Relaxed point defects in LiSi2N3 (Cmc21)

Each is one defect in a periodic cell, named by the atoms that it adds and removes. Nearby atoms may have rearranged, and its site needn't be the most stable one. Unless it was free, the lattice is the bulk crystal's, which may come from another functional.

One N vacancy (Li16N47Si32, charge -3), loosely relaxed in r2SCAN+rVV10:
95
Lattice="0 -10.5479 0 -9.1908 -5.274 0 0 -5.274 -9.5423" pbc="T T T"
Si -7.852 -17.766 -9.498
Si -6.347 -9.622 -9.518
N -0.116 -11.521 -9.351
N -9.18 -11.78 -9.27
N -4.677 -9.059 -9.297
N -4.613 -14.394 -9.232
N -2.752 -16.533 -8.979
N -1.848 -13.866 -9.01
N -2.873 -11.275 -8.984
N -1.866 -8.643 -8.969
N -6.441 -16.591 -8.948
N -7.395 -13.96 -8.946
N -6.351 -11.395 -8.946
Si -7.517 -8.642 -7.585
Li -9.131 -16.676 -7.258
Si -1.44 -14.026 -7.312
Li -4.719 -8.732 -7.267
Si -3.045 -6.12 -7.255
Si -6.128 -16.692 -7.232
Si -7.669 -14.061 -7.212
Li -4.604 -14.045 -7.164
Li -9.109 -11.353 -7.23
Si -6.102 -11.418 -7.209
Si -3.084 -11.425 -7.248
Si -1.533 -8.784 -7.247
N -9.082 -9.341 -7.076
N -4.566 -6.683 -6.855
N -4.575 -12.049 -6.817
N -0.014 -9.368 -6.837
N -2.698 -15.072 -6.6
N -1.776 -12.433 -6.603
N -2.797 -9.815 -6.59
N -1.801 -7.174 -6.598
N -7.327 -17.697 -6.505
N -6.407 -15.075 -6.55
N -7.368 -12.472 -6.545
N -6.37 -9.854 -6.531
Li -9.087 -9.7 -4.959
Si -3.052 -14.949 -4.883
Si -1.496 -12.316 -4.87
Si -6.113 -9.708 -4.86
Si -3.085 -9.68 -4.867
Si -1.507 -7.041 -4.872
Si -6.131 -14.956 -4.807
Si -7.654 -12.351 -4.804
Li -4.609 -12.35 -4.776
Si -7.637 -7.065 -4.841
Li -4.603 -7.076 -4.81
Li -9.151 -14.982 -4.681
N -4.575 -14.372 -4.495
N -9.185 -11.713 -4.483
N -9.171 -17.034 -4.437
N -4.593 -9.099 -4.438
N -6.397 -11.299 -4.173
N -2.766 -11.284 -4.205
N -7.366 -8.668 -4.175
N -1.832 -8.637 -4.219
N -6.382 -6.034 -4.178
N -2.771 -6.003 -4.224
N -1.797 -3.373 -4.216
N -7.367 -13.929 -4.115
Si -3.089 -11.408 -2.477
Si -7.654 -8.771 -2.461
Si -1.529 -8.785 -2.49
Si -6.083 -6.135 -2.457
Si -3.073 -6.144 -2.499
Si -1.526 -3.499 -2.483
Li -9.17 -16.695 -2.392
Li -4.634 -14.039 -2.357
Si -6.156 -11.416 -2.443
Li -4.612 -8.774 -2.407
Si -7.651 -14.06 -2.25
Li -9.17 -11.368 -2.304
N -0.036 -9.436 -2.172
N -4.608 -11.99 -2.09
N -4.569 -6.779 -2.108
N -0.001 -4.042 -2.082
N -6.309 -15.113 -1.851
N -1.826 -7.18 -1.851
N -7.424 -12.383 -1.81
N -1.838 -12.449 -1.819
N -6.405 -9.801 -1.794
N -2.806 -9.804 -1.826
N -7.346 -7.181 -1.797
N -2.784 -4.543 -1.829
Li -9.131 -14.951 -0.069
Si -6.146 -9.736 -0.058
Si -3.083 -9.664 -0.096
Si -7.629 -7.073 -0.065
Si -1.568 -6.975 -0.121
Si -3.164 -4.389 -0.097
Li -0.017 -4.35 -0.052
Si -1.527 -1.779 -0.094
Li -4.688 -12.349 -0.03
Li -4.623 -7.074 -0.033

One N vacancy (Li16N47Si32, charge -1), loosely relaxed in r2SCAN+rVV10:
95
Lattice="0 -10.5479 0 -9.1908 -5.274 0 0 -5.274 -9.5423" pbc="T T T"
N -4.614 -14.363 -9.294
N -0.001 -11.738 -9.258
N -4.575 -9.09 -9.293
N 0 -6.415 -9.237
N -7.339 -19.195 -8.975
N -2.803 -16.556 -8.962
N -6.428 -16.549 -8.967
N -7.386 -13.91 -8.964
N -1.849 -13.923 -8.975
N -6.388 -11.282 -8.964
N -2.765 -11.278 -8.965
N -1.803 -8.638 -8.964
Li -4.652 -14.037 -7.255
Li -4.541 -8.762 -7.252
Si -6.149 -16.715 -7.239
Si -1.586 -14.212 -7.181
Si -7.665 -14.029 -7.233
Si -6.045 -11.41 -7.236
Si -3.039 -11.445 -7.237
Li -0.001 -11.431 -7.192
Li -9.187 -11.103 -7.183
Si -7.602 -8.926 -7.181
Si -1.524 -8.758 -7.234
Si -3.145 -6.138 -7.234
N -4.55 -12.079 -6.881
N -4.641 -6.805 -6.882
N -9.189 -14.619 -6.848
N -7.394 -17.748 -6.585
N -6.421 -15.093 -6.575
N -3.082 -15.07 -6.582
N -1.794 -12.482 -6.587
N -7.334 -12.429 -6.584
N -6.112 -9.794 -6.584
N -2.765 -9.824 -6.574
N -1.861 -7.161 -6.582
Si -7.666 -17.615 -4.872
Si -7.665 -12.296 -4.873
Si -1.526 -12.343 -4.874
Si -1.528 -7.023 -4.872
Li 0 -4.399 -4.933
Li -9.19 -14.995 -4.8
Si -6.144 -14.951 -4.843
Si -3.158 -14.959 -4.848
Li -4.588 -12.368 -4.799
Si -6.033 -9.684 -4.85
Si -3.045 -9.681 -4.844
Li -4.601 -7.094 -4.8
N -0.001 -11.77 -4.456
N -0.001 -6.403 -4.529
N -4.649 -14.363 -4.367
N -4.541 -9.09 -4.372
N -7.411 -13.908 -4.204
N -1.855 -13.936 -4.21
N -6.392 -11.286 -4.2
N -2.765 -11.289 -4.196
N -7.333 -8.66 -4.21
N -1.779 -8.637 -4.204
N -6.426 -6.013 -4.198
N -2.8 -6.013 -4.198
Si -7.672 -14.043 -2.472
Si -6.118 -11.41 -2.471
Si -3.068 -11.409 -2.471
Si -7.663 -8.772 -2.486
Si -1.516 -8.77 -2.473
Si -6.121 -6.135 -2.473
Si -3.071 -6.137 -2.47
Si -1.525 -3.5 -2.486
Li -0.001 -11.393 -2.407
Li -4.588 -8.75 -2.352
Li -0.001 -6.097 -2.421
Li -4.603 -14.023 -2.348
N -9.189 -14.639 -2.085
N -4.593 -11.986 -2.077
N -9.189 -9.352 -2.108
N -4.596 -6.713 -2.077
N -6.421 -15.086 -1.818
N -1.816 -12.45 -1.806
N -7.379 -12.444 -1.817
N -6.429 -9.816 -1.812
N -2.768 -9.812 -1.818
N -7.375 -7.173 -1.806
N -1.811 -7.173 -1.818
N -2.76 -4.543 -1.811
Si -7.665 -12.338 -0.074
Si -6.14 -9.683 -0.091
Si -3.08 -9.68 -0.093
Si -1.526 -7.065 -0.074
Si -7.666 -7.027 -0.072
Si -6.11 -4.404 -0.093
Si -3.05 -4.411 -0.089
Si -1.525 -1.753 -0.072
Li -4.608 -12.337 -0.014
Li -9.189 -9.713 -0.03
Li 0.001 -9.663 -0.025
Li -4.582 -7.062 -0.016

One N vacancy (Li16N47Si32, charge -2, atomic moments summing to 0.4 μB), loosely relaxed in r2SCAN+rVV10:
95
Lattice="0 -10.5479 0 -9.1908 -5.274 0 0 -5.274 -9.5423" pbc="T T T"
Si -7.837 -17.631 -9.469
Si -6.255 -9.715 -9.464
N -9.173 -11.775 -9.266
N -0.128 -11.497 -9.335
N -4.649 -9.081 -9.285
N -4.611 -14.382 -9.241
N -2.747 -16.53 -8.98
N -1.849 -13.864 -9.016
N -2.87 -11.278 -8.977
N -1.853 -8.642 -8.967
N -6.439 -16.551 -8.943
N -7.403 -13.962 -8.948
N -6.314 -11.444 -8.944
Si -7.517 -8.669 -7.684
Si -1.44 -14.022 -7.318
Si -3.035 -6.116 -7.255
Li -9.162 -16.661 -7.217
Si -6.116 -16.685 -7.232
Si -7.671 -14.064 -7.217
Li -4.588 -14.043 -7.172
Li -9.112 -11.355 -7.237
Si -6.088 -11.444 -7.2
Si -3.08 -11.427 -7.24
Si -1.53 -8.781 -7.244
Li -4.676 -8.734 -7.229
N -9.072 -9.333 -7.13
N -4.559 -6.678 -6.86
N -4.564 -12.056 -6.793
N -0.012 -9.365 -6.83
N -7.326 -17.712 -6.555
N -6.403 -15.074 -6.555
N -2.691 -15.068 -6.597
N -1.771 -12.434 -6.605
N -6.376 -9.86 -6.569
N -2.792 -9.814 -6.588
N -1.796 -7.172 -6.593
N -7.367 -12.475 -6.549
Li -9.094 -9.695 -4.969
Si -7.644 -17.618 -4.873
Si -3.05 -14.948 -4.88
Si -1.499 -12.316 -4.871
Si -6.123 -9.708 -4.881
Si -3.086 -9.684 -4.864
Si -1.511 -7.043 -4.866
Si -6.118 -14.962 -4.826
Li -4.601 -12.353 -4.753
Si -7.661 -12.336 -4.824
Li -4.604 -7.071 -4.803
Li -9.173 -14.99 -4.741
N -9.171 -17.023 -4.459
N -4.577 -14.381 -4.471
N -9.187 -11.718 -4.474
N -4.601 -9.102 -4.455
N -6.417 -11.3 -4.157
N -2.766 -11.285 -4.202
N -7.37 -8.666 -4.195
N -1.826 -8.642 -4.211
N -6.405 -6.018 -4.173
N -2.772 -6.002 -4.222
N -1.795 -3.372 -4.217
N -7.364 -13.926 -4.139
Si -3.086 -11.411 -2.476
Si -7.661 -8.779 -2.477
Si -1.538 -8.773 -2.481
Si -3.079 -6.13 -2.499
Si -1.522 -3.495 -2.486
Li -9.172 -16.684 -2.396
Si -7.671 -14.059 -2.379
Si -6.154 -11.434 -2.423
Li -4.621 -8.76 -2.419
Si -6.118 -6.13 -2.445
Li -4.642 -14.049 -2.321
Li -9.182 -11.371 -2.316
N -4.603 -12.002 -2.083
N -0.031 -9.395 -2.117
N -4.588 -6.739 -2.109
N -0.002 -4.055 -2.091
N -6.417 -15.11 -1.766
N -1.827 -12.445 -1.818
N -6.419 -9.816 -1.798
N -2.805 -9.805 -1.827
N -7.356 -7.194 -1.799
N -1.837 -7.17 -1.842
N -2.779 -4.536 -1.824
N -7.401 -12.458 -1.737
Si -6.142 -9.709 -0.068
Si -3.083 -9.663 -0.099
Si -7.632 -7.084 -0.067
Si -1.574 -6.974 -0.115
Si -3.131 -4.397 -0.093
Li -0.023 -4.327 -0.058
Si -1.519 -1.777 -0.093
Li -4.673 -12.353 -0.013
Li -0.001 -9.711 -0.014
Li -4.6 -7.086 -0.049

One N vacancy (Li16N47Si32, charge -4, atomic moments summing to 0.4 μB), loosely relaxed in r2SCAN+rVV10:
95
Lattice="0 -10.5479 0 -9.1908 -5.274 0 0 -5.274 -9.5423" pbc="T T T"
Si -7.78 -17.902 -9.521
Si -6.359 -9.448 -9.512
N -0.061 -11.565 -9.4
N -9.183 -11.762 -9.265
N -4.613 -9.081 -9.279
N -4.602 -14.371 -9.244
N -2.761 -16.545 -8.974
N -1.822 -13.895 -8.991
N -6.343 -11.37 -8.958
N -2.83 -11.294 -8.981
N -1.822 -8.657 -8.971
N -6.425 -16.562 -8.941
N -7.392 -13.942 -8.95
Si -7.631 -8.682 -7.617
Li -9.099 -16.707 -7.316
Si -1.46 -14.048 -7.271
Si -3.08 -11.429 -7.253
Li -4.732 -8.735 -7.28
Si -3.063 -6.131 -7.251
Si -6.133 -16.692 -7.24
Si -7.662 -14.052 -7.215
Li -4.609 -14.034 -7.175
Si -6.105 -11.399 -7.236
Li -9.112 -11.338 -7.207
Si -1.518 -8.788 -7.247
N -9.142 -9.359 -6.888
N -4.577 -12.037 -6.825
N -0.002 -9.375 -6.834
N -4.576 -6.702 -6.845
N -6.399 -15.071 -6.552
N -2.752 -15.075 -6.595
N -7.37 -12.461 -6.55
N -1.79 -12.441 -6.597
N -6.372 -9.839 -6.553
N -2.785 -9.82 -6.593
N -1.805 -7.177 -6.596
N -7.331 -17.704 -6.525
Si -3.073 -14.954 -4.873
Si -1.499 -12.321 -4.871
Li -9.105 -9.703 -4.885
Si -6.112 -9.701 -4.886
Si -3.084 -9.683 -4.872
Si -7.637 -7.069 -4.861
Si -1.506 -7.042 -4.87
Si -6.143 -14.951 -4.805
Si -7.653 -12.347 -4.803
Li -4.618 -12.348 -4.782
Li -4.616 -7.075 -4.803
Li -9.14 -14.986 -4.673
N -4.588 -14.373 -4.474
N -9.189 -11.718 -4.477
N -9.173 -17.046 -4.44
N -4.59 -9.098 -4.444
N -6.386 -11.287 -4.196
N -2.765 -11.284 -4.201
N -7.351 -8.66 -4.177
N -1.835 -8.641 -4.223
N -6.391 -6.029 -4.18
N -2.773 -6.007 -4.22
N -1.821 -3.371 -4.208
N -7.375 -13.926 -4.13
Si -6.168 -11.399 -2.461
Si -3.097 -11.413 -2.473
Si -7.643 -8.753 -2.463
Si -1.527 -8.795 -2.495
Si -3.071 -6.155 -2.492
Si -6.093 -6.112 -2.451
Si -1.525 -3.5 -2.483
Li -9.165 -16.696 -2.397
Li -4.609 -8.768 -2.404
Li -4.636 -14.042 -2.328
Li -9.176 -11.366 -2.283
Si -7.651 -14.028 -2.223
N -0.034 -9.443 -2.188
N -4.62 -11.987 -2.098
N -9.183 -9.304 -2.102
N -4.577 -6.77 -2.116
N -6.31 -15.089 -1.852
N -7.465 -12.328 -1.894
N -1.845 -12.456 -1.812
N -6.393 -9.781 -1.799
N -2.8 -9.814 -1.821
N -7.354 -7.162 -1.798
N -1.838 -7.203 -1.844
N -2.761 -4.559 -1.825
Li -9.143 -14.964 -0.078
Li -9.171 -9.659 -0.066
Si -6.14 -9.725 -0.057
Si -3.076 -9.667 -0.087
Si -7.618 -7.041 -0.058
Si -1.524 -7.001 -0.116
Si -3.12 -4.409 -0.09
Si -1.521 -1.782 -0.086
Li -4.749 -12.387 -0.041
Li -4.627 -7.046 -0.037

One Si vacancy (Li16N48Si31, charge -4), relaxed in r2SCAN+rVV10:
95
Lattice="0 -10.5479 0 -9.1908 -5.274 0 0 -5.274 -9.5423" pbc="T T T"
Li -4.647 -17.612 -9.54
Li -4.598 -12.329 -9.52
N -4.601 -14.375 -9.312
N -0.003 -11.686 -9.305
N -4.589 -9.093 -9.301
N -7.397 -19.2 -9.198
N -9.178 -11.766 -9.247
N -6.417 -16.544 -8.986
N -2.778 -16.55 -8.964
N -7.367 -13.917 -8.97
N -1.867 -13.889 -8.955
N -6.384 -11.294 -8.986
N -2.762 -11.273 -8.972
N -1.818 -8.645 -8.96
Li -8.949 -20.221 -8.77
Li -4.618 -14.06 -7.262
Li -4.778 -8.719 -7.28
Li -9.146 -16.779 -7.227
Si -6.191 -16.693 -7.227
Si -1.545 -14.125 -7.201
Si -7.64 -14.031 -7.229
Si -3.068 -11.451 -7.245
Si -6.077 -11.365 -7.228
Si -1.533 -8.783 -7.227
Si -3.118 -6.125 -7.235
Li -9.178 -11.44 -7.133
N -9.183 -14.613 -6.854
N -4.567 -12.124 -6.948
N -4.632 -6.745 -6.894
N -0.184 -4.339 -6.858
N -7.466 -17.505 -6.578
N -2.964 -15.058 -6.586
N -6.333 -15.007 -6.599
N -1.813 -12.464 -6.573
N -7.359 -12.434 -6.582
N -6.158 -9.862 -6.567
N -2.786 -9.835 -6.578
N -1.859 -7.182 -6.576
Li -9.064 -9.726 -5.011
Si -7.68 -17.602 -4.95
Si -6.114 -14.953 -4.854
Si -3.112 -14.951 -4.855
Si -7.648 -12.314 -4.858
Si -1.512 -12.333 -4.86
Si -6.085 -9.677 -4.937
Si -3.095 -9.677 -4.853
Si -1.52 -7.042 -4.864
Li -4.612 -12.358 -4.848
Li -4.636 -7.094 -4.835
Li -9.162 -15.005 -4.732
N -9.186 -11.759 -4.458
N -4.607 -14.365 -4.389
N -0.01 -11.773 -4.397
N -4.582 -9.08 -4.379
N -7.355 -13.91 -4.198
N -1.857 -13.919 -4.188
N -6.396 -11.279 -4.199
N -2.787 -11.288 -4.198
N -7.351 -8.644 -4.227
N -1.829 -8.643 -4.211
N -6.403 -6.012 -4.203
N -2.781 -6.008 -4.202
Si -6.136 -11.39 -2.489
Si -3.08 -11.407 -2.473
Si -1.499 -8.784 -2.488
Si -7.655 -8.747 -2.522
Si -6.103 -6.124 -2.494
Si -3.063 -6.146 -2.474
Si -1.517 -3.496 -2.486
Li -9.171 -16.651 -2.376
Si -7.643 -14.036 -2.436
Li -4.608 -14.023 -2.354
Li -9.173 -11.378 -2.397
Li -4.596 -8.75 -2.374
N -9.177 -14.656 -2.206
N -4.606 -11.972 -2.074
N -9.178 -9.328 -2.095
N -4.582 -6.727 -2.082
N -6.36 -15.088 -1.856
N -7.407 -12.389 -1.867
N -1.836 -12.454 -1.798
N -6.42 -9.789 -1.828
N -2.758 -9.815 -1.817
N -7.356 -7.164 -1.818
N -1.811 -7.188 -1.822
N -2.748 -4.551 -1.809
Si -7.668 -12.368 -0.077
Si -6.132 -9.695 -0.102
Si -3.057 -9.672 -0.092
Si -1.509 -7.054 -0.083
Si -7.641 -7.034 -0.086
Si -6.167 -4.374 -0.082
Si -3.07 -4.411 -0.085
Si -1.517 -1.763 -0.072
Li -9.173 -9.689 -0.028

One Si vacancy (Li16N48Si31, charge -3, atomic moments summing to 0.7 μB), loosely relaxed in r2SCAN+rVV10:
95
Lattice="0 -10.5479 0 -9.1908 -5.274 0 0 -5.274 -9.5423" pbc="T T T"
Li -4.604 -12.334 -9.527
N -4.6 -14.386 -9.281
N -0.005 -11.681 -9.293
N -4.61 -9.086 -9.283
N -7.458 -19.232 -9.168
N -9.176 -11.774 -9.243
Li -9.071 -20.279 -9.022
N -6.418 -16.565 -8.978
N -2.761 -16.544 -8.965
N -7.367 -13.929 -8.968
N -1.859 -13.879 -8.971
N -6.382 -11.304 -8.979
N -2.771 -11.266 -8.979
N -1.829 -8.645 -8.965
Si -3.075 -11.424 -7.252
Li -4.786 -8.722 -7.254
Li -9.128 -16.702 -7.224
Si -6.196 -16.706 -7.221
Li -4.62 -14.062 -7.233
Si -7.639 -14.042 -7.23
Si -1.59 -14.03 -7.247
Li -9.112 -11.48 -7.164
Si -6.078 -11.373 -7.224
Si -1.528 -8.783 -7.236
Si -3.101 -6.143 -7.243
N -9.183 -14.617 -6.858
N -4.558 -12.114 -6.932
N -4.622 -6.719 -6.878
N -0.204 -4.325 -6.853
N -7.473 -17.535 -6.573
N -2.838 -15.082 -6.58
N -6.344 -15.025 -6.595
N -7.354 -12.447 -6.578
N -1.793 -12.432 -6.578
N -6.215 -9.87 -6.564
N -2.787 -9.821 -6.581
N -1.833 -7.177 -6.584
Si -7.67 -17.596 -4.936
Si -6.111 -14.959 -4.855
Si -7.641 -12.318 -4.853
Li -9.073 -9.702 -4.907
Si -6.095 -9.681 -4.932
Si -3.096 -9.674 -4.855
Si -1.516 -7.047 -4.863
Si -3.084 -14.954 -4.847
Li -4.61 -12.349 -4.838
Si -1.504 -12.316 -4.846
Li -4.633 -7.087 -4.821
Li -9.158 -14.999 -4.725
N -9.184 -11.743 -4.479
N -4.59 -14.365 -4.435
N -0.002 -11.761 -4.396
N -4.586 -9.081 -4.395
N -7.353 -13.915 -4.191
N -6.397 -11.282 -4.191
N -2.784 -11.285 -4.2
N -7.356 -8.645 -4.218
N -1.825 -8.644 -4.211
N -6.396 -6.012 -4.195
N -2.773 -6.008 -4.201
N -1.828 -3.372 -4.197
Si -6.135 -11.397 -2.48
Si -3.08 -11.407 -2.473
Si -7.65 -8.754 -2.51
Si -1.501 -8.781 -2.487
Si -6.103 -6.125 -2.483
Si -3.067 -6.142 -2.475
Si -1.513 -3.495 -2.48
Li -9.164 -16.654 -2.381
Si -7.644 -14.04 -2.43
Li -4.616 -14.024 -2.366
Li -9.163 -11.379 -2.397
Li -4.604 -8.751 -2.39
N -9.182 -14.658 -2.18
N -4.602 -11.98 -2.075
N -9.178 -9.335 -2.093
N -4.581 -6.733 -2.081
N -7.403 -12.4 -1.85
N -6.364 -15.089 -1.843
N -1.83 -12.45 -1.805
N -6.414 -9.796 -1.818
N -2.763 -9.81 -1.818
N -7.355 -7.169 -1.812
N -1.809 -7.179 -1.828
N -2.761 -4.542 -1.816
Si -7.677 -12.384 -0.064
Si -6.131 -9.71 -0.091
Si -3.068 -9.677 -0.099
Si -7.634 -7.047 -0.083
Si -1.511 -7.024 -0.101
Si -6.189 -4.377 -0.062
Si -3.093 -4.4 -0.089
Si -1.516 -1.772 -0.081
Li -4.648 -12.34 -0.005
Li -9.171 -9.691 -0.032

One interstitial N atom (Li16N49Si32, charge +1, atomic moments summing to 1.4 μB), loosely relaxed in r2SCAN+rVV10:
97
Lattice="0 -10.5479 0 -9.1908 -5.274 0 0 -5.274 -9.5423" pbc="T T T"
N -0.001 -11.714 -9.256
N 0 -6.453 -9.267
N -4.592 -14.353 -9.239
N -4.6 -9.079 -9.239
N -7.365 -19.173 -8.994
N -6.401 -16.536 -8.98
N -2.767 -16.542 -8.974
N -7.368 -13.908 -8.978
N -1.827 -13.899 -8.993
N -6.425 -11.269 -8.974
N -2.791 -11.263 -8.981
N -1.823 -8.634 -8.978
Si -6.074 -16.638 -7.261
Si -1.673 -13.921 -7.291
Si -3.117 -11.365 -7.262
Si -7.517 -8.647 -7.292
Li -0.001 -6.653 -7.305
Si -3.04 -6.133 -7.25
Si -7.646 -14.06 -7.249
Li -4.63 -13.998 -7.173
Si -6.151 -11.406 -7.25
Li -0.002 -11.347 -7.181
Si -1.545 -8.786 -7.249
Li -4.564 -8.724 -7.173
N -9.189 -19.621 -6.897
N -4.623 -11.974 -6.866
N 0 -9.336 -6.878
N -4.568 -6.7 -6.866
N -7.334 -17.658 -6.589
N -6.383 -15.065 -6.588
N -2.741 -15.068 -6.593
N -7.371 -12.469 -6.57
N -1.857 -12.385 -6.589
N -6.448 -9.793 -6.593
N -2.808 -9.792 -6.588
N -1.82 -7.195 -6.57
N -9.189 -10.296 -6.442
Si -7.662 -17.571 -4.856
Si -6.093 -14.955 -4.858
Si -3.049 -14.951 -4.857
Si -1.53 -12.297 -4.856
Si -6.141 -9.677 -4.857
Si -3.098 -9.681 -4.858
Li -9.19 -14.946 -4.782
Si -7.671 -12.342 -4.836
Li -4.6 -12.333 -4.798
Li -4.588 -7.059 -4.798
Si -1.521 -7.068 -4.836
N -4.571 -14.361 -4.492
N -0.001 -11.703 -4.514
N -4.62 -9.085 -4.492
Li -9.189 -9.813 -4.396
N -0.001 -6.588 -4.334
N -7.341 -13.932 -4.197
N -6.424 -11.275 -4.205
N -2.795 -11.281 -4.205
N -1.85 -8.659 -4.197
N -7.394 -8.635 -4.21
N -6.397 -6.007 -4.205
N -2.768 -6.002 -4.206
N -1.797 -3.361 -4.209
Si -7.665 -14.038 -2.483
Si -6.116 -11.399 -2.48
Si -3.078 -11.403 -2.48
Si -7.661 -8.758 -2.476
Si -1.526 -8.764 -2.482
Si -6.113 -6.128 -2.479
Si -3.075 -6.126 -2.481
Si -1.53 -3.485 -2.475
Li -4.598 -14.012 -2.426
Li -0.002 -11.373 -2.427
Li -4.595 -8.737 -2.426
Li -0.002 -6.166 -2.34
N -4.596 -11.993 -2.095
N 0 -9.351 -2.103
N -4.594 -6.718 -2.095
N 0 -4.098 -2.135
N -6.411 -15.078 -1.82
N -7.365 -12.438 -1.815
N -1.813 -12.436 -1.825
N -6.406 -9.796 -1.823
N -2.78 -9.804 -1.82
N -7.377 -7.162 -1.825
N -1.827 -7.165 -1.814
N -2.784 -4.523 -1.823
Si -7.662 -12.285 -0.104
Si -6.111 -9.663 -0.101
Si -3.086 -9.682 -0.107
Li 0.001 -9.709 -0.092
Si -7.663 -7.037 -0.104
Si -1.53 -7.012 -0.105
Si -6.106 -4.408 -0.107
Si -3.081 -4.39 -0.1
Si -1.528 -1.763 -0.104
Li -4.592 -12.331 -0.035
Li -9.19 -9.682 -0.033
Li -4.597 -7.057 -0.035

One interstitial N atom (Li16N49Si32, charge +3), loosely relaxed in r2SCAN+rVV10:
97
Lattice="0 -10.5479 0 -9.1908 -5.274 0 0 -5.274 -9.5423" pbc="T T T"
N -4.587 -14.353 -9.223
N -0.001 -11.701 -9.246
N -4.603 -9.08 -9.23
N -0.002 -6.46 -9.232
N -7.363 -19.171 -8.988
N -6.41 -16.532 -8.979
N -2.777 -16.545 -8.974
N -7.363 -13.904 -8.98
N -1.825 -13.903 -8.985
N -6.417 -11.266 -8.974
N -2.783 -11.266 -8.978
N -1.829 -8.637 -8.981
Si -6.09 -16.615 -7.267
Si -7.638 -14.057 -7.261
Si -1.899 -13.897 -7.312
Si -6.102 -11.408 -7.267
Si -3.099 -11.35 -7.267
Si -1.561 -8.789 -7.26
Si -7.286 -8.613 -7.313
Li -0.016 -6.896 -7.29
Si -3.091 -6.144 -7.264
Li 0.001 -11.316 -7.178
Li -4.505 -8.725 -7.155
Li -4.687 -14.006 -7.136
N -4.587 -11.989 -6.863
N -9.164 -9.306 -6.861
N -0.002 -9.274 -6.882
N -4.609 -6.712 -6.864
N -0.013 -5.181 -6.714
N -7.377 -17.658 -6.586
N -6.413 -15.065 -6.573
N -2.811 -15.084 -6.571
N -7.333 -12.441 -6.581
N -1.818 -12.394 -6.581
N -6.364 -9.798 -6.573
N -2.787 -9.801 -6.573
N -1.868 -7.187 -6.58
Si -1.548 -7.046 -4.85
Si -7.667 -17.567 -4.83
Li -9.188 -14.938 -4.782
Si -6.124 -14.942 -4.84
Si -3.086 -14.946 -4.821
Si -7.646 -12.313 -4.845
Li -4.593 -12.319 -4.764
Si -1.525 -12.298 -4.826
Si -6.102 -9.668 -4.819
Si -3.069 -9.671 -4.838
Li -4.595 -7.045 -4.771
N -4.602 -14.336 -4.49
N -0.001 -11.696 -4.515
N -4.588 -9.062 -4.48
N -0.002 -6.458 -4.499
Li -9.188 -9.749 -4.275
N -7.38 -13.907 -4.198
N -6.407 -11.265 -4.199
N -2.784 -11.276 -4.199
N -7.389 -8.639 -4.216
N -1.811 -8.64 -4.198
N -6.407 -5.999 -4.201
N -2.784 -5.995 -4.199
N -1.8 -3.37 -4.214
Si -7.67 -14.034 -2.477
Si -6.108 -11.4 -2.474
Si -3.076 -11.406 -2.474
Si -7.656 -8.754 -2.465
Si -1.521 -8.765 -2.477
Si -6.115 -6.129 -2.477
Si -3.081 -6.129 -2.474
Si -1.533 -3.483 -2.465
Li -4.603 -14.006 -2.406
Li -0.003 -11.37 -2.43
Li -4.587 -8.731 -2.411
Li -0.003 -6.141 -2.339
N -9.189 -14.625 -2.092
N -4.593 -11.995 -2.087
N -9.189 -9.374 -2.148
N -4.598 -6.72 -2.089
N -6.41 -15.073 -1.829
N -7.379 -12.429 -1.822
N -1.804 -12.431 -1.823
N -6.398 -9.791 -1.826
N -2.78 -9.802 -1.827
N -7.388 -7.153 -1.823
N -1.814 -7.16 -1.821
N -2.791 -4.522 -1.827
Li -9.185 -15.01 -0.128
Si -7.673 -12.264 -0.117
Si -6.106 -9.657 -0.106
Si -3.101 -9.701 -0.127
Si -7.663 -7.033 -0.104
Si -1.517 -6.996 -0.117
Si -6.091 -4.423 -0.13
Si -3.085 -4.389 -0.108
Si -1.531 -1.764 -0.104
Li -4.598 -12.339 -0.037
Li -9.189 -9.675 -0.04
Li -4.591 -7.064 -0.036
